Relaxed surfaces of K6O (P63/m)

Miller indices refer to the conventional cell with roughly a = 8.0 Å, c = 28.6 Å. A slab's termination, or an adsorbate's site, needn't be the most stable one. Unless it was free, the lattice is the bulk crystal's, which may come from another functional.

A (0001) slab (24 K and 4 O atoms), relaxed in r2SCAN with the first 18 atoms held:
28
Lattice="7.9992 0 0 -3.9996 6.9275 0 0 0 40.8561" pbc="T T F"
K -0.987 2.693 12.248
K 2.16 4.726 12.248
K -1.174 6.435 12.248
O 0 4.618 13.617
K 1.032 2.992 15.458
K -1.925 4.538 15.458
K 0.893 6.325 15.458
O 0 4.618 17.299
K -0.987 2.693 18.668
K 2.16 4.726 18.668
K -1.174 6.435 18.668
K 4 2.309 22.188
K 0 0 22.662
K 0 4.618 23.136
K 5.173 0.492 26.656
K 1.839 2.201 26.656
K 4.986 4.234 26.656
O 4 2.309 28.025
K 0 4.618 7.789
K 0 0 8.555
K 4 2.309 8.751
K 3.063 0.619 29.855
K 5.932 2.343 29.855
K 3.004 3.965 29.855
O 4 2.309 31.746
K 5.113 0.392 32.998
K 1.783 2.304 32.998
K 5.103 4.232 32.998

A (0001) slab (48 K and 8 O atoms), relaxed in r2SCAN with the first 44 atoms held:
56
Lattice="7.9992 0 0 0 13.855 0 0 0 44.376" pbc="T T F"
K 7.012 2.693 12.248
K 2.16 4.726 12.248
K 6.826 6.435 12.248
K 3.013 9.621 12.248
K 6.16 11.654 12.248
K 2.826 13.363 12.248
O 0 4.618 13.617
O 4 11.546 13.617
K 1.032 2.992 15.458
K 6.075 4.538 15.458
K 0.893 6.325 15.458
K 5.031 9.919 15.458
K 2.075 11.466 15.458
K 4.893 13.253 15.458
O 0 4.618 17.299
O 4 11.546 17.299
K 7.012 2.693 18.668
K 2.16 4.726 18.668
K 6.826 6.435 18.668
K 3.013 9.621 18.668
K 6.16 11.654 18.668
K 2.826 13.363 18.668
K 4 2.309 22.188
K 0 9.237 22.188
K 0 0 22.662
K 4 6.928 22.662
K 0 4.618 23.136
K 4 11.546 23.136
K 5.173 0.492 26.656
K 1.839 2.201 26.656
K 4.986 4.234 26.656
K 1.174 7.42 26.656
K 5.839 9.129 26.656
K 0.987 11.162 26.656
O 4 2.309 28.025
O 0 9.237 28.025
K 3.107 0.602 29.866
K 5.924 2.389 29.866
K 2.968 3.936 29.866
K 7.106 7.53 29.866
K 1.925 9.317 29.866
K 6.967 10.863 29.866
O 4 2.309 31.707
O 0 9.237 31.707
K 4.001 11.544 7.784
K 0.003 0.062 8.52
K 3.999 6.88 8.558
K 0.003 9.212 8.721
K 3.999 2.331 8.768
K 1.774 2.18 32.969
K 4.925 4.292 33.041
K 1.2 7.35 32.961
K 1.067 11.16 33.006
K 5.183 0.51 33.077
K 5.84 9.133 33.066
K 0.01 4.602 36.364

A (11-20) slab (72 K and 12 O atoms), relaxed in r2SCAN:
84
Lattice="13.855 0 0 0 28.816 0 0 0 27.88" pbc="T T F"
K 11.17 21.612 8.085
K 2.713 3.784 8.207
K 2.713 10.624 8.207
K 13.255 18.414 8.816
K 13.255 24.81 8.816
K 9.413 18.286 9.124
K 9.413 24.938 9.124
K 0.932 7.204 9.212
K 4.298 7.204 9.386
K 11.733 0.571 9.699
K 11.733 13.837 9.699
K 6.922 0.362 9.844
K 6.922 14.046 9.844
O 11.367 19.758 9.873
O 11.367 23.467 9.873
K 2.444 14.973 9.979
K 2.444 28.251 9.979
O 2.564 5.361 10.16
O 2.564 9.047 10.16
K 13.06 21.612 10.866
K 9.775 21.612 11.09
K 0.67 3.968 11.283
K 0.67 10.44 11.283
K 4.37 4.028 11.484
K 4.37 10.38 11.484
K 4.249 21.612 11.815
K 9.247 4.115 11.877
K 9.247 10.293 11.877
K 11.563 18.324 12.045
K 11.563 24.9 12.045
K 2.434 7.204 12.136
K 6.137 18.283 12.584
K 6.137 24.942 12.584
K 2.424 18.369 12.976
K 2.424 24.855 12.976
K 11.058 7.204 13.09
K 7.653 7.204 13.423
K 9.22 14.799 13.724
K 9.22 28.425 13.724
O 4.409 19.777 13.764
O 4.409 23.447 13.764
K 0 0 13.94
K 0 14.408 13.94
O 9.446 5.369 14.116
O 9.446 9.039 14.116
K 4.635 0.391 14.156
K 4.635 14.017 14.156
K 6.202 21.612 14.457
K 2.797 21.612 14.79
K 11.431 3.961 14.904
K 11.431 10.447 14.904
K 7.718 3.875 15.296
K 7.718 10.534 15.296
K 11.421 21.612 15.744
K 2.292 3.916 15.835
K 2.292 10.492 15.835
K 4.608 18.523 16.003
K 4.608 24.701 16.003
K 9.606 7.204 16.065
K 9.485 18.437 16.396
K 9.485 24.788 16.396
K 13.185 18.376 16.597
K 13.185 24.848 16.597
K 4.08 7.204 16.79
K 0.795 7.204 17.014
O 11.291 19.769 17.72
O 11.291 23.455 17.72
K 11.411 0.565 17.901
K 11.411 13.843 17.901
O 2.488 5.35 18.007
O 2.488 9.058 18.007
K 6.933 14.77 18.036
K 6.933 28.454 18.036
K 2.122 14.979 18.181
K 2.122 28.245 18.181
K 9.557 21.612 18.494
K 12.923 21.612 18.668
K 4.442 3.878 18.756
K 4.442 10.53 18.756
K 0.6 4.006 19.064
K 0.6 10.402 19.064
K 11.142 18.192 19.673
K 11.142 25.032 19.673
K 2.685 7.204 19.795

A (10-10) slab (48 K and 8 O atoms), relaxed in r2SCAN:
56
Lattice="7.9992 0 0 0 28.816 0 0 0 29.415" pbc="T T F"
K 7.866 14.776 8.01
K 3.124 18.263 8.405
K 2.744 24.831 8.546
K 5.097 21.621 8.605
K 4.224 0.582 9.841
K 3.945 13.84 10.176
O 4.17 19.743 10.179
O 4.056 23.428 10.184
K 6.189 24.849 10.23
K 6.385 18.451 10.318
K 2.174 21.52 10.295
K 0.811 3.96 10.451
K 0.705 10.507 10.489
K 6.657 7.202 10.859
K 5.077 21.6 11.913
K 3.118 18.302 12.074
K 0.193 28.38 12.115
K 3.048 24.764 12.164
O 7.84 5.369 12.313
K 1.741 7.242 12.266
O 7.779 9.045 12.352
K 5.706 3.96 12.623
K 5.618 10.408 12.628
K 7.939 14.823 12.593
K 1.115 3.992 14.108
K 7.001 7.179 14.134
K 1.002 10.431 14.184
K 4.107 28.767 14.51
K 3.892 14.359 14.905
K 6.998 24.839 15.231
K 6.884 18.4 15.307
K 0.999 21.587 15.281
K 0.06 0.415 16.822
K 2.293 18.368 16.792
K 2.381 24.816 16.787
O 0.159 19.777 17.102
K 6.258 21.65 17.149
O 0.22 23.453 17.063
K 4.882 3.894 17.341
K 4.951 10.356 17.251
K 7.806 13.972 17.3
K 2.922 7.192 17.502
K 1.343 21.61 18.556
K 7.295 24.915 18.926
K 7.188 18.368 18.964
K 1.614 4.043 19.097
K 5.825 7.112 19.12
O 3.829 5.335 19.236
O 3.944 9.02 19.231
K 1.81 10.441 19.185
K 4.054 28.248 19.239
K 3.775 14.99 19.574
K 2.902 7.213 20.81
K 5.256 10.423 20.869
K 4.875 3.855 21.01
K 0.133 0.368 21.405

A (10-11) slab (96 K and 16 O atoms), relaxed in r2SCAN:
112
Lattice="15.9984 0 0 3.9996 29.6371 0 0 0 29.0312" pbc="T T F"
K 15.965 14.21 7.897
K 9.459 3.026 8.447
K 1.456 3.079 8.437
K 4.233 28 8.848
K 12.198 27.956 8.819
K 7.051 6.119 9.189
K 15.034 6.177 9.203
K 2.746 17.732 9.172
K 10.862 17.485 9.264
K 4.223 13.007 9.64
K 9.035 9.411 9.687
K 16.991 9.507 9.667
K 12.078 12.911 9.884
K 12.818 20.83 9.937
K 4.825 20.958 9.962
K 6.024 2.564 10.077
K 14.046 2.608 10.092
O 8.122 4.027 10.345
O 16.137 4.082 10.347
K 10.429 23.909 10.577
K 18.462 24.01 10.718
K 1.987 5.945 10.843
K 6.212 17.435 10.751
K 9.98 5.876 10.884
K 14.251 17.382 10.91
O 7.968 7.631 11.128
O 15.968 7.685 11.129
O 4.031 18.736 11.113
K 8.081 28.187 11.144
K 16.073 28.211 11.096
O 12.033 18.656 11.172
K 5.778 8.934 11.532
K 13.78 8.969 11.581
K 10.019 20.325 11.751
K 18.039 20.399 11.81
O 11.855 22.264 11.905
K 9.179 2.334 11.999
K 1.229 2.395 11.997
O 3.886 22.313 11.987
K 13.918 23.796 12.068
K 8.073 13.413 12.212
K 5.957 23.832 12.17
K 16.104 13.379 12.311
K 7.033 5.445 12.391
K 15.065 5.492 12.407
K 3.15 16.896 12.735
K 11.149 16.9 12.874
K 5.089 20.182 13.135
K 13.047 20.193 13.148
K 9.032 8.603 13.292
K 17.067 8.628 13.274
K 12.004 27.896 13.507
K 4.006 27.962 13.566
K 10.897 23.149 14.15
K 18.96 23.134 14.259
K 4.064 12.394 14.446
K 11.935 12.385 14.585
K 13.037 1.646 14.772
K 5.102 1.63 14.882
K 7.994 26.52 15.524
K 15.992 26.454 15.466
K 6.967 16.176 15.74
K 14.929 16.151 15.757
K 2.951 4.587 15.883
K 10.909 4.597 15.896
K 4.849 7.879 16.158
K 12.848 7.883 16.296
K 8.965 19.334 16.64
K 16.931 19.288 16.624
K 15.893 11.4 16.721
K 7.925 11.367 16.819
K 10.041 0.948 16.861
K 2.08 0.983 16.963
O 12.112 2.466 17.044
K 6.819 22.446 17.032
K 14.769 22.384 17.034
O 4.144 2.515 17.126
K 13.958 4.38 17.221
K 5.98 4.455 17.28
K 2.219 15.81 17.45
K 10.22 15.845 17.499
O 11.968 6.043 17.918
O 3.966 6.123 17.859
O 8.031 17.148 17.903
O 16.028 17.094 17.902
K 3.925 26.205 17.935
K 11.917 26.229 17.887
K 1.747 7.397 18.121
K 6.018 18.904 18.147
K 14.012 18.834 18.188
K 13.534 0.769 18.314
K 9.786 7.344 18.28
K 5.57 0.87 18.454
O 15.86 20.697 18.684
O 7.877 20.752 18.686
K 17.951 22.171 18.939
K 9.974 22.215 18.955
K 11.174 3.822 19.069
K 3.18 3.949 19.095
K 3.921 11.869 19.147
K 6.963 15.369 19.344
K 11.776 11.773 19.392
K 15.006 15.272 19.364
K 5.136 7.294 19.767
K 16.963 18.602 19.828
K 8.948 18.661 19.843
K 13.252 7.047 19.86
K 15.765 26.416 20.183
K 7.8 26.46 20.212
K 14.543 21.701 20.594
K 6.539 21.753 20.584
K 16.032 10.569 21.134
